Relaxed structures from a DFT study of an adlayer of SiH on Ru(10-15)

They can include metastable forms and reference structures, such as a clean host or a free molecule. Learned potentials proposed many of the starting structures, and made any amorphous part.

A slab (HRu80Si), relaxed in rev-vdW-DF2 with the first 40 atoms held:
82
Lattice="12.5651 0 0 -1.1695 10.7792 0 0 0 25" pbc="T T F"
Ru 6.883 0.747 6
Ru 6.591 3.442 6
Ru 6.299 6.136 6
Ru 6.006 8.831 6
Ru 0.308 0.034 6.134
Ru 0.016 2.728 6.134
Ru -0.276 5.423 6.134
Ru -0.569 8.118 6.134
Ru 4.544 1.856 6.803
Ru 4.252 4.551 6.803
Ru 3.96 7.246 6.803
Ru 3.667 9.941 6.803
Ru 10.535 1.143 6.937
Ru 10.242 3.838 6.937
Ru 9.95 6.533 6.937
Ru 9.657 9.227 6.937
Ru 2.498 0.271 7.607
Ru 2.205 2.966 7.607
Ru 1.913 5.661 7.607
Ru 1.621 8.355 7.607
Ru 8.196 2.252 7.741
Ru 7.903 4.947 7.741
Ru 7.611 7.642 7.741
Ru 7.318 10.337 7.741
Ru 0.159 1.381 8.411
Ru -0.134 4.075 8.411
Ru -0.426 6.77 8.411
Ru -0.718 9.465 8.411
Ru 6.149 0.667 8.544
Ru 5.857 3.362 8.544
Ru 5.564 6.057 8.544
Ru 5.272 8.752 8.544
Ru 10.385 2.49 9.214
Ru 10.092 5.185 9.214
Ru 9.8 7.88 9.214
Ru 9.508 10.574 9.214
Ru 3.81 1.777 9.348
Ru 3.518 4.471 9.348
Ru 3.225 7.166 9.348
Ru 2.933 9.861 9.348
Ru 8.322 0.913 9.995
Ru 8.056 3.601 10.006
Ru 7.739 6.282 9.995
Ru 7.459 8.989 10.001
Ru 1.766 0.192 10.122
Ru 1.475 2.887 10.112
Ru 1.185 5.579 10.114
Ru 0.889 8.276 10.125
Ru 5.998 2.019 10.801
Ru 5.707 4.704 10.803
Ru 5.422 7.414 10.813
Ru 5.129 10.093 10.814
Ru 11.976 1.293 10.942
Ru 11.675 3.993 10.935
Ru 11.388 6.696 10.943
Ru 11.097 9.383 10.955
Ru 3.632 3.123 11.646
Ru 3.052 8.512 11.646
Ru 3.928 0.419 11.657
Ru 9.624 2.408 11.734
Ru 9.332 5.101 11.733
Ru 3.346 5.819 11.655
Ru 9.064 7.734 11.687
Ru 8.759 10.558 11.686
Ru 1.584 1.535 12.331
Ru 1.277 4.23 12.322
Ru 0.996 6.917 12.333
Ru 0.686 9.619 12.348
Ru 7.529 0.844 12.475
Ru 7.267 3.516 12.47
Ru 6.95 6.183 12.475
Ru 6.72 8.911 12.596
Ru 11.891 2.668 13.09
Ru 11.6 5.334 13.09
Ru 11.286 8.032 13.125
Ru 10.993 10.745 13.125
Ru 5.309 1.942 13.233
Ru 5.019 4.633 13.235
Ru 4.721 7.316 13.243
Ru 4.427 10.037 13.245
Si 9.086 9.165 13.631
H 7.436 8.985 14.223

A slab (HRu80Si), relaxed in rev-vdW-DF2 with the first 40 atoms held:
82
Lattice="12.5651 0 0 -1.1695 10.7792 0 0 0 25" pbc="T T F"
Ru 6.883 0.747 6
Ru 6.591 3.442 6
Ru 6.299 6.136 6
Ru 6.006 8.831 6
Ru 0.308 0.034 6.134
Ru 0.016 2.728 6.134
Ru -0.276 5.423 6.134
Ru -0.569 8.118 6.134
Ru 4.544 1.856 6.803
Ru 4.252 4.551 6.803
Ru 3.96 7.246 6.803
Ru 3.667 9.941 6.803
Ru 10.535 1.143 6.937
Ru 10.242 3.838 6.937
Ru 9.95 6.533 6.937
Ru 9.657 9.227 6.937
Ru 2.498 0.271 7.607
Ru 2.205 2.966 7.607
Ru 1.913 5.661 7.607
Ru 1.621 8.355 7.607
Ru 8.196 2.252 7.741
Ru 7.903 4.947 7.741
Ru 7.611 7.642 7.741
Ru 7.318 10.337 7.741
Ru 0.159 1.381 8.411
Ru -0.134 4.075 8.411
Ru -0.426 6.77 8.411
Ru -0.718 9.465 8.411
Ru 6.149 0.667 8.544
Ru 5.857 3.362 8.544
Ru 5.564 6.057 8.544
Ru 5.272 8.752 8.544
Ru 10.385 2.49 9.214
Ru 10.092 5.185 9.214
Ru 9.8 7.88 9.214
Ru 9.508 10.574 9.214
Ru 3.81 1.777 9.348
Ru 3.518 4.471 9.348
Ru 3.225 7.166 9.348
Ru 2.933 9.861 9.348
Ru 8.337 0.896 10.004
Ru 8.047 3.6 10.016
Ru 7.75 6.303 10.005
Ru 7.47 8.99 10.007
Ru 1.768 0.189 10.111
Ru 1.473 2.885 10.12
Ru 1.181 5.582 10.119
Ru 0.888 8.278 10.11
Ru 6.005 2.019 10.801
Ru 5.713 4.708 10.801
Ru 5.415 7.406 10.8
Ru 5.122 10.098 10.802
Ru 11.966 1.306 10.946
Ru 11.678 3.994 10.946
Ru 11.384 6.681 10.946
Ru 11.087 9.383 10.94
Ru 3.928 0.423 11.646
Ru 3.632 3.123 11.646
Ru 3.34 5.814 11.65
Ru 3.052 8.513 11.642
Ru 9.625 2.366 11.742
Ru 9.324 5.143 11.741
Ru 9.041 7.802 11.735
Ru 8.749 10.487 11.734
Ru 1.601 1.519 12.324
Ru 1.278 4.229 12.334
Ru 1.014 6.94 12.323
Ru 0.687 9.618 12.325
Ru 7.538 0.809 12.477
Ru 7.247 3.515 12.523
Ru 6.952 6.219 12.477
Ru 6.674 8.905 12.473
Ru 11.901 2.657 13.107
Ru 11.609 5.348 13.108
Ru 11.315 8.048 13.089
Ru 11.023 10.735 13.089
Ru 5.311 1.935 13.23
Ru 5.018 4.639 13.231
Ru 4.726 7.332 13.232
Ru 4.437 10.024 13.235
Si 9.746 3.783 13.743
H 9.135 3.718 15.117

A slab (H4Ru80Si4), relaxed in rev-vdW-DF2 with the first 40 atoms held:
88
Lattice="12.5651 0 0 -1.1695 10.7792 0 0 0 25" pbc="T T F"
Ru 6.883 0.747 6
Ru 6.591 3.442 6
Ru 6.299 6.136 6
Ru 6.006 8.831 6
Ru 0.308 0.034 6.134
Ru 0.016 2.728 6.134
Ru -0.276 5.423 6.134
Ru -0.569 8.118 6.134
Ru 4.544 1.856 6.803
Ru 4.252 4.551 6.803
Ru 3.96 7.246 6.803
Ru 3.667 9.941 6.803
Ru 10.535 1.143 6.937
Ru 10.242 3.838 6.937
Ru 9.95 6.533 6.937
Ru 9.657 9.227 6.937
Ru 2.498 0.271 7.607
Ru 2.205 2.966 7.607
Ru 1.913 5.661 7.607
Ru 1.621 8.355 7.607
Ru 8.196 2.252 7.741
Ru 7.903 4.947 7.741
Ru 7.611 7.642 7.741
Ru 7.318 10.337 7.741
Ru 0.159 1.381 8.411
Ru -0.134 4.075 8.411
Ru -0.426 6.77 8.411
Ru -0.718 9.465 8.411
Ru 6.149 0.667 8.544
Ru 5.857 3.362 8.544
Ru 5.564 6.057 8.544
Ru 5.272 8.752 8.544
Ru 10.385 2.49 9.214
Ru 10.092 5.185 9.214
Ru 9.8 7.88 9.214
Ru 9.508 10.574 9.214
Ru 3.81 1.777 9.348
Ru 3.518 4.471 9.348
Ru 3.225 7.166 9.348
Ru 2.933 9.861 9.348
Ru 8.325 0.904 10.007
Ru 8.032 3.599 10.007
Ru 7.74 6.294 10.007
Ru 7.447 8.989 10.007
Ru 1.765 0.192 10.122
Ru 1.473 2.886 10.122
Ru 1.181 5.581 10.122
Ru 0.888 8.276 10.122
Ru 6.007 2.016 10.81
Ru 5.715 4.711 10.81
Ru 5.422 7.405 10.81
Ru 5.13 10.1 10.81
Ru 11.979 1.299 10.966
Ru 11.686 3.994 10.966
Ru 11.394 6.689 10.966
Ru 11.101 9.384 10.966
Ru 3.925 0.426 11.637
Ru 3.632 3.121 11.637
Ru 3.34 5.816 11.637
Ru 3.047 8.511 11.637
Ru 9.61 2.407 11.753
Ru 9.317 5.101 11.754
Ru 9.025 7.796 11.754
Ru 8.732 10.491 11.753
Ru 1.621 1.539 12.339
Ru 1.328 4.234 12.339
Ru 1.036 6.929 12.339
Ru 0.743 9.624 12.339
Ru 7.508 0.816 12.526
Ru 7.215 3.511 12.526
Ru 6.923 6.206 12.525
Ru 6.631 8.9 12.526
Ru 11.944 2.659 13.149
Ru 11.652 5.354 13.15
Ru 11.36 8.048 13.149
Ru 11.067 10.743 13.149
Ru 5.277 1.937 13.235
Ru 4.984 4.631 13.235
Ru 4.692 7.326 13.235
Ru 4.4 10.021 13.235
Si 10.152 1.102 13.779
Si 9.863 3.797 13.781
Si 9.569 6.492 13.78
Si 9.278 9.186 13.781
H 9.356 1.016 15.051
H 9.064 3.711 15.051
H 8.773 6.406 15.052
H 8.479 9.101 15.052

A slab (H4Ru80Si4), relaxed in rev-vdW-DF2 with the first 40 atoms held:
88
Lattice="12.5651 0 0 -1.1695 10.7792 0 0 0 25" pbc="T T F"
Ru 6.883 0.747 6
Ru 6.591 3.442 6
Ru 6.299 6.136 6
Ru 6.006 8.831 6
Ru 0.308 0.034 6.134
Ru 0.016 2.728 6.134
Ru -0.276 5.423 6.134
Ru -0.569 8.118 6.134
Ru 4.544 1.856 6.803
Ru 4.252 4.551 6.803
Ru 3.96 7.246 6.803
Ru 3.667 9.941 6.803
Ru 10.535 1.143 6.937
Ru 10.242 3.838 6.937
Ru 9.95 6.533 6.937
Ru 9.657 9.227 6.937
Ru 2.498 0.271 7.607
Ru 2.205 2.966 7.607
Ru 1.913 5.661 7.607
Ru 1.621 8.355 7.607
Ru 8.196 2.252 7.741
Ru 7.903 4.947 7.741
Ru 7.611 7.642 7.741
Ru 7.318 10.337 7.741
Ru 0.159 1.381 8.411
Ru -0.134 4.075 8.411
Ru -0.426 6.77 8.411
Ru -0.718 9.465 8.411
Ru 6.149 0.667 8.544
Ru 5.857 3.362 8.544
Ru 5.564 6.057 8.544
Ru 5.272 8.752 8.544
Ru 10.385 2.49 9.214
Ru 10.092 5.185 9.214
Ru 9.8 7.88 9.214
Ru 9.508 10.574 9.214
Ru 3.81 1.777 9.348
Ru 3.518 4.471 9.348
Ru 3.225 7.166 9.348
Ru 2.933 9.861 9.348
Ru 8.327 0.903 10.011
Ru 8.034 3.604 10.012
Ru 7.742 6.294 9.995
Ru 7.444 8.982 10.023
Ru 1.766 0.191 10.139
Ru 1.471 2.887 10.132
Ru 1.183 5.583 10.137
Ru 0.88 8.277 10.128
Ru 6.007 2.013 10.809
Ru 5.71 4.71 10.808
Ru 5.411 7.397 10.819
Ru 5.12 10.105 10.809
Ru 11.089 9.382 10.949
Ru 11.963 1.296 10.97
Ru 11.681 3.989 10.959
Ru 11.385 6.693 10.955
Ru 3.099 8.526 11.533
Ru 3.919 0.429 11.641
Ru 3.632 3.122 11.643
Ru 3.34 5.797 11.623
Ru 9.313 5.137 11.736
Ru 9.031 7.759 11.738
Ru 9.606 2.417 11.757
Ru 8.722 10.483 11.76
Ru 1.588 1.539 12.351
Ru 1.286 4.238 12.351
Ru 1.053 6.908 12.401
Ru 0.695 9.627 12.396
Ru 7.515 0.826 12.53
Ru 7.222 3.522 12.532
Ru 6.951 6.207 12.49
Ru 6.619 8.878 12.554
Ru 11.633 5.357 13.109
Ru 11.317 8.033 13.123
Ru 11.026 10.73 13.15
Ru 5.286 1.949 13.237
Ru 11.902 2.662 13.153
Ru 4.995 4.641 13.234
Ru 4.647 7.306 13.274
Ru 4.409 10.042 13.313
Si 10.098 1.099 13.785
Si 9.78 3.908 13.774
Si 2.464 8.531 13.831
Si 9.209 9.065 13.773
H 3.146 10.005 14.529
H 9.314 1.02 15.064
H 9.066 3.757 15.09
H 8.476 9.063 15.087

A slab (H4Ru80Si4), relaxed in rev-vdW-DF2 with the first 40 atoms held:
88
Lattice="12.5651 0 0 -1.1695 10.7792 0 0 0 25" pbc="T T F"
Ru 6.883 0.747 6
Ru 6.591 3.442 6
Ru 6.299 6.136 6
Ru 6.006 8.831 6
Ru 0.308 0.034 6.134
Ru 0.016 2.728 6.134
Ru -0.276 5.423 6.134
Ru -0.569 8.118 6.134
Ru 4.544 1.856 6.803
Ru 4.252 4.551 6.803
Ru 3.96 7.246 6.803
Ru 3.667 9.941 6.803
Ru 10.535 1.143 6.937
Ru 10.242 3.838 6.937
Ru 9.95 6.533 6.937
Ru 9.657 9.227 6.937
Ru 2.498 0.271 7.607
Ru 2.205 2.966 7.607
Ru 1.913 5.661 7.607
Ru 1.621 8.355 7.607
Ru 8.196 2.252 7.741
Ru 7.903 4.947 7.741
Ru 7.611 7.642 7.741
Ru 7.318 10.337 7.741
Ru 0.159 1.381 8.411
Ru -0.134 4.075 8.411
Ru -0.426 6.77 8.411
Ru -0.718 9.465 8.411
Ru 6.149 0.667 8.544
Ru 5.857 3.362 8.544
Ru 5.564 6.057 8.544
Ru 5.272 8.752 8.544
Ru 10.385 2.49 9.214
Ru 10.092 5.185 9.214
Ru 9.8 7.88 9.214
Ru 9.508 10.574 9.214
Ru 3.81 1.777 9.348
Ru 3.518 4.471 9.348
Ru 3.225 7.166 9.348
Ru 2.933 9.861 9.348
Ru 8.318 0.906 10.007
Ru 8.026 3.602 10.015
Ru 7.732 6.292 9.985
Ru 7.449 8.983 10.001
Ru 1.766 0.188 10.145
Ru 1.461 2.883 10.136
Ru 1.188 5.581 10.14
Ru 0.888 8.28 10.128
Ru 5.997 2.007 10.817
Ru 5.7 4.714 10.817
Ru 5.418 7.41 10.821
Ru 5.136 10.095 10.825
Ru 11.967 1.307 10.974
Ru 11.684 3.982 10.963
Ru 11.39 6.685 10.956
Ru 11.096 9.391 10.964
Ru 3.668 3.123 11.535
Ru 3.919 0.41 11.64
Ru 3.348 5.832 11.632
Ru 3.053 8.508 11.637
Ru 9.3 5.14 11.73
Ru 9.052 7.742 11.678
Ru 8.742 10.503 11.706
Ru 9.598 2.417 11.753
Ru 1.586 1.494 12.42
Ru 1.31 4.253 12.434
Ru 1.018 6.961 12.364
Ru 0.684 9.592 12.364
Ru 7.515 0.819 12.532
Ru 7.204 3.518 12.546
Ru 6.947 6.195 12.488
Ru 6.699 8.896 12.602
Ru 11.592 5.361 13.126
Ru 11.298 8.033 13.133
Ru 11.86 2.656 13.181
Ru 4.702 7.315 13.245
Ru 4.403 10.021 13.244
Ru 10.994 10.723 13.168
Ru 5.246 1.926 13.271
Ru 4.947 4.633 13.27
H 0.799 5.559 13.69
Si 9.113 9.052 13.672
Si 10.068 1.095 13.773
Si 3.011 3.017 13.823
Si 9.75 3.91 13.77
H 7.537 8.973 14.261
H 9.252 0.989 15.032
H 9.015 3.763 15.075

A slab (H8Ru80Si8), relaxed in rev-vdW-DF2 with the first 40 atoms held:
96
Lattice="12.5651 0 0 -1.1695 10.7792 0 0 0 25" pbc="T T F"
Ru 6.883 0.747 6
Ru 6.591 3.442 6
Ru 6.299 6.136 6
Ru 6.006 8.831 6
Ru 0.308 0.034 6.134
Ru 0.016 2.728 6.134
Ru -0.276 5.423 6.134
Ru -0.569 8.118 6.134
Ru 4.544 1.856 6.803
Ru 4.252 4.551 6.803
Ru 3.96 7.246 6.803
Ru 3.667 9.941 6.803
Ru 10.535 1.143 6.937
Ru 10.242 3.838 6.937
Ru 9.95 6.533 6.937
Ru 9.657 9.227 6.937
Ru 2.498 0.271 7.607
Ru 2.205 2.966 7.607
Ru 1.913 5.661 7.607
Ru 1.621 8.355 7.607
Ru 8.196 2.252 7.741
Ru 7.903 4.947 7.741
Ru 7.611 7.642 7.741
Ru 7.318 10.337 7.741
Ru 0.159 1.381 8.411
Ru -0.134 4.075 8.411
Ru -0.426 6.77 8.411
Ru -0.718 9.465 8.411
Ru 6.149 0.667 8.544
Ru 5.857 3.362 8.544
Ru 5.564 6.057 8.544
Ru 5.272 8.752 8.544
Ru 10.385 2.49 9.214
Ru 10.092 5.185 9.214
Ru 9.8 7.88 9.214
Ru 9.508 10.574 9.214
Ru 3.81 1.777 9.348
Ru 3.518 4.471 9.348
Ru 3.225 7.166 9.348
Ru 2.933 9.861 9.348
Ru 8.322 0.903 10.017
Ru 8.029 3.598 10.017
Ru 7.737 6.293 10.017
Ru 7.444 8.988 10.017
Ru 1.754 0.191 10.139
Ru 1.462 2.886 10.139
Ru 1.169 5.58 10.139
Ru 0.877 8.276 10.139
Ru 5.995 2.014 10.824
Ru 5.703 4.709 10.824
Ru 5.41 7.404 10.824
Ru 5.118 10.098 10.824
Ru 11.97 1.298 10.963
Ru 11.678 3.993 10.963
Ru 11.385 6.688 10.963
Ru 11.093 9.383 10.963
Ru 3.936 0.428 11.545
Ru 3.643 3.122 11.545
Ru 3.351 5.817 11.545
Ru 3.058 8.512 11.545
Ru 9.597 2.404 11.765
Ru 9.305 5.099 11.765
Ru 9.012 7.794 11.765
Ru 8.72 10.489 11.765
Ru 7.499 0.814 12.545
Ru 1.621 1.54 12.459
Ru 7.207 3.509 12.545
Ru 1.329 4.234 12.458
Ru 6.915 6.203 12.545
Ru 1.037 6.929 12.459
Ru 6.622 8.898 12.545
Ru 0.745 9.624 12.458
Ru 11.907 2.656 13.167
Ru 11.615 5.35 13.167
Ru 11.322 8.045 13.167
Ru 11.03 10.74 13.167
Ru 5.213 1.929 13.282
Ru 4.92 4.624 13.281
Ru 4.628 7.319 13.282
Ru 4.335 10.013 13.281
Si 10.126 1.099 13.793
Si 9.833 3.794 13.793
Si 9.541 6.489 13.793
Si 9.248 9.183 13.793
Si 3.281 0.356 13.999
Si 2.989 3.048 13.999
Si 2.696 5.746 13.999
Si 2.404 8.438 13.999
H 9.312 1.011 15.054
H 9.019 3.706 15.054
H 8.727 6.401 15.054
H 8.435 9.095 15.055
H 2.965 0.317 15.471
H 2.672 3.016 15.471
H 2.38 5.707 15.471
H 2.088 8.405 15.471

A slab (H8Ru80Si8), relaxed in rev-vdW-DF2 with the first 40 atoms held:
96
Lattice="12.5651 0 0 -1.1695 10.7792 0 0 0 25" pbc="T T F"
Ru 6.883 0.747 6
Ru 6.591 3.442 6
Ru 6.299 6.136 6
Ru 6.006 8.831 6
Ru 0.308 0.034 6.134
Ru 0.016 2.728 6.134
Ru -0.276 5.423 6.134
Ru -0.569 8.118 6.134
Ru 4.544 1.856 6.803
Ru 4.252 4.551 6.803
Ru 3.96 7.246 6.803
Ru 3.667 9.941 6.803
Ru 10.535 1.143 6.937
Ru 10.242 3.838 6.937
Ru 9.95 6.533 6.937
Ru 9.657 9.227 6.937
Ru 2.498 0.271 7.607
Ru 2.205 2.966 7.607
Ru 1.913 5.661 7.607
Ru 1.621 8.355 7.607
Ru 8.196 2.252 7.741
Ru 7.903 4.947 7.741
Ru 7.611 7.642 7.741
Ru 7.318 10.337 7.741
Ru 0.159 1.381 8.411
Ru -0.134 4.075 8.411
Ru -0.426 6.77 8.411
Ru -0.718 9.465 8.411
Ru 6.149 0.667 8.544
Ru 5.857 3.362 8.544
Ru 5.564 6.057 8.544
Ru 5.272 8.752 8.544
Ru 10.385 2.49 9.214
Ru 10.092 5.185 9.214
Ru 9.8 7.88 9.214
Ru 9.508 10.574 9.214
Ru 3.81 1.777 9.348
Ru 3.518 4.471 9.348
Ru 3.225 7.166 9.348
Ru 2.933 9.861 9.348
Ru 8.309 0.904 10.009
Ru 8.017 3.594 10.009
Ru 7.728 6.289 10.008
Ru 7.435 8.989 10.008
Ru 1.751 0.19 10.144
Ru 1.462 2.886 10.144
Ru 1.169 5.581 10.144
Ru 0.876 8.276 10.143
Ru 5.992 2.013 10.82
Ru 5.704 4.715 10.838
Ru 5.12 10.092 10.838
Ru 5.42 7.404 10.858
Ru 11.973 1.298 10.972
Ru 11.679 3.994 10.971
Ru 11.387 6.689 10.976
Ru 11.096 9.381 10.977
Ru 3.926 0.42 11.553
Ru 3.633 3.126 11.554
Ru 3.349 5.823 11.556
Ru 3.059 8.508 11.555
Ru 9.32 5.077 11.707
Ru 9.039 7.797 11.672
Ru 8.73 10.514 11.706
Ru 9.588 2.404 11.752
Ru 7.495 0.824 12.545
Ru 1.601 1.53 12.465
Ru 7.205 3.497 12.546
Ru 1.306 4.239 12.465
Ru 1.01 6.934 12.469
Ru 0.72 9.614 12.468
Ru 6.96 6.201 12.613
Ru 6.665 8.911 12.613
Ru 11.879 2.653 13.182
Ru 11.567 5.345 13.194
Ru 11.245 8.035 13.212
Ru 10.981 10.734 13.194
Ru 5.21 1.928 13.278
Ru 4.914 4.622 13.296
Ru 4.617 7.318 13.315
Ru 4.33 10.014 13.296
Si 9.404 6.471 13.686
Si 9.112 9.172 13.686
Si 10.079 1.097 13.782
Si 9.788 3.787 13.782
Si 3.271 0.348 13.999
Si 2.975 3.054 13.995
Si 2.685 5.749 14.004
Si 2.396 8.436 14.007
H 7.913 6.314 14.327
H 7.624 9.007 14.328
H 9.23 0.997 15.022
H 8.938 3.702 15.023
H 2.965 0.324 15.473
H 2.67 3.013 15.469
H 2.369 5.708 15.476
H 2.081 8.408 15.48

A slab (H8Ru80Si8), relaxed in rev-vdW-DF2 with the first 40 atoms held:
96
Lattice="12.5651 0 0 -1.1695 10.7792 0 0 0 25" pbc="T T F"
Ru 6.883 0.747 6
Ru 6.591 3.442 6
Ru 6.299 6.136 6
Ru 6.006 8.831 6
Ru 0.308 0.034 6.134
Ru 0.016 2.728 6.134
Ru -0.276 5.423 6.134
Ru -0.569 8.118 6.134
Ru 4.544 1.856 6.803
Ru 4.252 4.551 6.803
Ru 3.96 7.246 6.803
Ru 3.667 9.941 6.803
Ru 10.535 1.143 6.937
Ru 10.242 3.838 6.937
Ru 9.95 6.533 6.937
Ru 9.657 9.227 6.937
Ru 2.498 0.271 7.607
Ru 2.205 2.966 7.607
Ru 1.913 5.661 7.607
Ru 1.621 8.355 7.607
Ru 8.196 2.252 7.741
Ru 7.903 4.947 7.741
Ru 7.611 7.642 7.741
Ru 7.318 10.337 7.741
Ru 0.159 1.381 8.411
Ru -0.134 4.075 8.411
Ru -0.426 6.77 8.411
Ru -0.718 9.465 8.411
Ru 6.149 0.667 8.544
Ru 5.857 3.362 8.544
Ru 5.564 6.057 8.544
Ru 5.272 8.752 8.544
Ru 10.385 2.49 9.214
Ru 10.092 5.185 9.214
Ru 9.8 7.88 9.214
Ru 9.508 10.574 9.214
Ru 3.81 1.777 9.348
Ru 3.518 4.471 9.348
Ru 3.225 7.166 9.348
Ru 2.933 9.861 9.348
Ru 8.309 0.904 10.004
Ru 8.009 3.596 10.006
Ru 7.724 6.289 10.004
Ru 7.429 8.986 10.004
Ru 1.751 0.191 10.146
Ru 1.46 2.885 10.146
Ru 1.169 5.581 10.146
Ru 0.876 8.275 10.146
Ru 5.996 2.008 10.836
Ru 5.702 4.714 10.836
Ru 5.418 7.403 10.855
Ru 5.123 10.1 10.855
Ru 11.972 1.297 10.98
Ru 11.682 3.994 10.976
Ru 11.387 6.689 10.979
Ru 11.097 9.383 10.982
Ru 3.927 0.42 11.558
Ru 3.631 3.122 11.559
Ru 3.341 5.82 11.559
Ru 3.055 8.514 11.561
Ru 9.603 2.425 11.7
Ru 9.314 5.082 11.701
Ru 9.035 7.794 11.668
Ru 8.742 10.494 11.668
Ru 1.592 1.531 12.473
Ru 1.293 4.229 12.468
Ru 1.005 6.934 12.473
Ru 0.705 9.618 12.472
Ru 7.541 0.828 12.61
Ru 7.201 3.508 12.551
Ru 6.958 6.199 12.61
Ru 6.66 8.903 12.608
Ru 11.844 2.649 13.2
Ru 11.551 5.343 13.201
Ru 11.234 8.034 13.217
Ru 10.94 10.73 13.217
Ru 5.205 1.927 13.293
Ru 4.912 4.623 13.294
Ru 4.615 7.314 13.312
Ru 4.321 10.015 13.313
Si 9.976 1.086 13.686
Si 9.392 6.471 13.687
Si 9.089 9.166 13.682
Si 9.756 3.786 13.771
Si 3.263 0.348 14.006
Si 2.976 3.049 13.997
Si 2.675 5.747 14.003
Si 2.393 8.44 14.006
H 8.477 0.923 14.32
H 7.891 6.309 14.32
H 7.586 9.004 14.31
H 8.869 3.689 14.985
H 2.954 0.323 15.481
H 2.676 3.016 15.473
H 2.366 5.706 15.477
H 2.081 8.405 15.48

A slab (H8Ru80Si8), relaxed in rev-vdW-DF2 with the first 40 atoms held:
96
Lattice="12.5651 0 0 -1.1695 10.7792 0 0 0 25" pbc="T T F"
Ru 6.883 0.747 6
Ru 6.591 3.442 6
Ru 6.299 6.136 6
Ru 6.006 8.831 6
Ru 0.308 0.034 6.134
Ru 0.016 2.728 6.134
Ru -0.276 5.423 6.134
Ru -0.569 8.118 6.134
Ru 4.544 1.856 6.803
Ru 4.252 4.551 6.803
Ru 3.96 7.246 6.803
Ru 3.667 9.941 6.803
Ru 10.535 1.143 6.937
Ru 10.242 3.838 6.937
Ru 9.95 6.533 6.937
Ru 9.657 9.227 6.937
Ru 2.498 0.271 7.607
Ru 2.205 2.966 7.607
Ru 1.913 5.661 7.607
Ru 1.621 8.355 7.607
Ru 8.196 2.252 7.741
Ru 7.903 4.947 7.741
Ru 7.611 7.642 7.741
Ru 7.318 10.337 7.741
Ru 0.159 1.381 8.411
Ru -0.134 4.075 8.411
Ru -0.426 6.77 8.411
Ru -0.718 9.465 8.411
Ru 6.149 0.667 8.544
Ru 5.857 3.362 8.544
Ru 5.564 6.057 8.544
Ru 5.272 8.752 8.544
Ru 10.385 2.49 9.214
Ru 10.092 5.185 9.214
Ru 9.8 7.88 9.214
Ru 9.508 10.574 9.214
Ru 3.81 1.777 9.348
Ru 3.518 4.471 9.348
Ru 3.225 7.166 9.348
Ru 2.933 9.861 9.348
Ru 8.303 0.901 10
Ru 8.011 3.596 10
Ru 7.719 6.291 10
Ru 7.426 8.986 10
Ru 1.752 0.191 10.148
Ru 1.46 2.886 10.148
Ru 1.167 5.581 10.148
Ru 0.875 8.275 10.148
Ru 5.999 2.014 10.853
Ru 5.706 4.709 10.853
Ru 5.414 7.404 10.853
Ru 5.122 10.098 10.853
Ru 11.973 1.299 10.984
Ru 11.681 3.993 10.984
Ru 11.388 6.688 10.984
Ru 11.096 9.383 10.984
Ru 3.924 0.426 11.564
Ru 3.632 3.121 11.564
Ru 3.339 5.816 11.564
Ru 3.047 8.511 11.564
Ru 9.615 2.407 11.665
Ru 9.323 5.102 11.665
Ru 9.03 7.797 11.665
Ru 8.738 10.491 11.665
Ru 1.578 1.535 12.475
Ru 1.286 4.23 12.475
Ru 0.993 6.925 12.475
Ru 0.701 9.619 12.475
Ru 7.536 0.818 12.607
Ru 7.243 3.513 12.607
Ru 6.951 6.208 12.607
Ru 6.659 8.902 12.607
Ru 11.809 2.645 13.22
Ru 11.516 5.34 13.22
Ru 11.224 8.034 13.22
Ru 10.931 10.729 13.22
Ru 5.197 1.927 13.311
Ru 4.904 4.622 13.311
Ru 4.612 7.317 13.311
Ru 4.32 10.012 13.311
Si 9.956 1.081 13.683
Si 9.664 3.776 13.683
Si 9.371 6.471 13.683
Si 9.079 9.165 13.683
Si 3.26 0.353 14.005
Si 2.968 3.048 14.005
Si 2.675 5.743 14.005
Si 2.383 8.438 14.005
H 8.447 0.918 14.306
H 8.154 3.613 14.306
H 7.862 6.308 14.306
H 7.569 9.003 14.306
H 2.954 0.32 15.48
H 2.662 3.015 15.48
H 2.37 5.71 15.48
H 2.077 8.405 15.48
